Relaxed crystal structures

Ba5Si8O21 (Cc), relaxed in r2SCAN:
{"group": "Cc", "cell": {"a": 32.842, "b": 4.711, "c": 13.922, "beta": 98}, "sites": [["Ba", "4a", 0, 0.0012, 0], ["Ba", "4a", 0.1123, 0.4922, 0.4519], ["Ba", "4a", 0.889, 0.5261, 0.5636], ["Ba", "4a", 0.2175, 0.0165, 0.892], ["Ba", "4a", 0.7813, 0.9753, 0.1245], ["Si", "4a", 0.0477, 0.0743, 0.7851], ["Si", "4a", 0.9502, 0.925, 0.2335], ["Si", "4a", 0.0681, 0.4279, 0.1646], ["Si", "4a", 0.9261, 0.5717, 0.8445], ["Si", "4a", 0.1636, 0.4304, 0.2161], ["Si", "4a", 0.8335, 0.5535, 0.7977], ["Si", "4a", 0.192, 0.065, 0.6091], ["Si", "4a", 0.8062, 0.9455, 0.4065], ["O", "4a", 0.9981, 0.9486, 0.2826], ["O", "4a", 0.0429, 0.5124, 0.0635], ["O", "4a", 0.9551, 0.5061, 0.9423], ["O", "4a", 0.0592, 0.4048, 0.7627], ["O", "4a", 0.9358, 0.5949, 0.2465], ["O", "4a", 0.0692, 0.0117, 0.3898], ["O", "4a", 0.9404, 0.9894, 0.6228], ["O", "4a", 0.0592, 0.0954, 0.1897], ["O", "4a", 0.9261, 0.904, 0.8111], ["O", "4a", 0.1171, 0.46, 0.1563], ["O", "4a", 0.8787, 0.5044, 0.8618], ["O", "4a", 0.1594, 0.9788, 0.0137], ["O", "4a", 0.84, 0.0266, 1.0009], ["O", "4a", 0.1674, 0.5117, 0.3272], ["O", "4a", 0.832, 0.485, 0.6861], ["O", "4a", 0.1791, 0.1027, 0.2054], ["O", "4a", 0.8189, 0.8812, 0.8111], ["O", "4a", 0.193, 0.3975, 0.6498], ["O", "4a", 0.802, 0.6211, 0.3583], ["O", "4a", 0.2382, 1.0005, 0.5909], ["O", "4a", 0.7608, 0.0164, 0.429]]}
